Relaxed structures from a DFT study of these cases:
- Hf in place of one Pd atom in the top plane of the Pd(100) surface
- Hf in place of one Pd atom 1.9 Å below the Pd(100) surface
- Hf in place of one Pd atom 3.9 Å below the Pd(100) surface

They can include metastable forms, forms that only their symmetry keeps from distorting, and reference structures, such as a clean host or a free molecule. Many lattices were held, and may come from another functional. Learned potentials proposed many of the starting structures, and made any amorphous part.

A slab (1 Hf and 47 Pd atoms), relaxed in rev-vdW-DF2 with the first 16 atoms held:
48
Lattice="7.8173 0 0 0 7.8173 0 0 0 23.3" pbc="T T F"
Pd 0 0 5.5
Pd 3.909 0 5.5
Pd 1.954 1.954 5.5
Pd 5.863 1.954 5.5
Pd 0 3.909 5.5
Pd 3.909 3.909 5.5
Pd 1.954 5.863 5.5
Pd 5.863 5.863 5.5
Pd 1.954 0 7.454
Pd 5.863 0 7.454
Pd 0 1.954 7.454
Pd 3.909 1.954 7.454
Pd 1.954 3.909 7.454
Pd 5.863 3.909 7.454
Pd 0 5.863 7.454
Pd 3.909 5.863 7.454
Pd 0.001 0 9.399
Pd 3.908 0 9.399
Pd 1.955 1.952 9.398
Pd 5.863 1.959 9.408
Pd 3.913 3.909 9.409
Pd 7.813 3.909 9.409
Pd 1.955 5.865 9.398
Pd 5.863 5.858 9.408
Pd 1.955 0 11.357
Pd 5.863 0 11.351
Pd 0.004 1.95 11.363
Pd 3.905 1.95 11.363
Pd 1.954 3.909 11.35
Pd 5.863 3.909 11.387
Pd 0.004 5.867 11.363
Pd 3.905 5.867 11.363
Pd 0.008 0 13.34
Pd 3.901 0 13.341
Pd 1.954 1.946 13.34
Pd 5.863 1.944 13.333
Pd 0.01 3.908 13.331
Pd 3.898 3.908 13.331
Pd 1.954 5.87 13.341
Pd 5.863 5.873 13.334
Hf 1.954 0 15.197
Pd 5.863 3.908 15.237
Pd 5.863 0 15.298
Pd 0.045 1.911 15.305
Pd 3.863 1.91 15.305
Pd 1.954 3.908 15.297
Pd 0.045 5.907 15.305
Pd 3.864 5.906 15.305

A slab (1 Hf and 47 Pd atoms), relaxed in rev-vdW-DF2 with the first 16 atoms held:
48
Lattice="7.8173 0 0 0 7.8173 0 0 0 23.3" pbc="T T F"
Pd 0 0 5.5
Pd 3.909 0 5.5
Pd 1.954 1.954 5.5
Pd 5.863 1.954 5.5
Pd 0 3.909 5.5
Pd 3.909 3.909 5.5
Pd 1.954 5.863 5.5
Pd 5.863 5.863 5.5
Pd 1.954 0 7.454
Pd 5.863 0 7.454
Pd 0 1.954 7.454
Pd 3.909 1.954 7.454
Pd 1.954 3.909 7.454
Pd 5.863 3.909 7.454
Pd 0 5.863 7.454
Pd 3.909 5.863 7.454
Pd 0 0.001 9.404
Pd 3.909 0 9.395
Pd 1.951 1.951 9.41
Pd 5.866 1.951 9.41
Pd 0 3.909 9.395
Pd 3.909 3.909 9.421
Pd 1.951 5.867 9.41
Pd 5.866 5.867 9.41
Pd 1.941 0.001 11.383
Pd 5.876 0.001 11.383
Pd 0 1.942 11.383
Pd 3.909 1.944 11.369
Pd 1.942 3.909 11.369
Pd 5.875 3.909 11.369
Pd 0 5.876 11.383
Pd 3.908 5.875 11.369
Pd 3.908 0.001 13.344
Pd 1.944 1.946 13.335
Pd 5.872 1.945 13.335
Pd 0 3.909 13.345
Pd 3.908 3.909 13.293
Pd 1.944 5.873 13.335
Pd 5.872 5.873 13.335
Hf 0 0 13.404
Pd 1.96 0.001 15.3
Pd 5.857 0 15.3
Pd 3.908 1.977 15.255
Pd 7.816 1.958 15.3
Pd 1.974 3.909 15.255
Pd 5.841 3.91 15.255
Pd 3.907 5.842 15.254
Pd 0 5.86 15.3

A slab (1 Hf and 47 Pd atoms), relaxed in rev-vdW-DF2 with the first 16 atoms held:
48
Lattice="7.8173 0 0 0 7.8173 0 0 0 23.3" pbc="T T F"
Pd 0 0 5.5
Pd 3.909 0 5.5
Pd 1.954 1.954 5.5
Pd 5.863 1.954 5.5
Pd 0 3.909 5.5
Pd 3.909 3.909 5.5
Pd 1.954 5.863 5.5
Pd 5.863 5.863 5.5
Pd 1.954 0 7.454
Pd 5.863 0 7.454
Pd 0 1.954 7.454
Pd 3.909 1.954 7.454
Pd 1.954 3.909 7.454
Pd 5.863 3.909 7.454
Pd 0 5.863 7.454
Pd 3.909 5.863 7.454
Pd 0.006 0 9.417
Pd 3.902 0 9.417
Pd 1.954 1.947 9.415
Pd 5.863 1.955 9.416
Pd 3.909 3.908 9.417
Pd 7.816 3.908 9.417
Pd 1.954 5.87 9.416
Pd 5.863 5.862 9.416
Pd 5.862 0 11.379
Pd 0.01 1.943 11.381
Pd 3.897 1.943 11.381
Pd 1.954 3.908 11.378
Pd 5.862 3.909 11.388
Pd 0.01 5.873 11.381
Pd 3.898 5.874 11.381
Hf 1.954 7.816 11.389
Pd 0.005 0 13.342
Pd 3.902 0 13.342
Pd 1.954 1.949 13.343
Pd 5.862 1.942 13.336
Pd 0.011 3.908 13.337
Pd 3.896 3.908 13.336
Pd 1.953 5.868 13.343
Pd 5.862 5.875 13.337
Pd 5.862 3.909 15.248
Pd 1.953 0 15.286
Pd 3.912 1.958 15.279
Pd 7.812 1.958 15.279
Pd 1.953 3.908 15.32
Pd 3.911 5.859 15.279
Pd 7.812 5.858 15.279
Pd 5.862 7.816 15.32
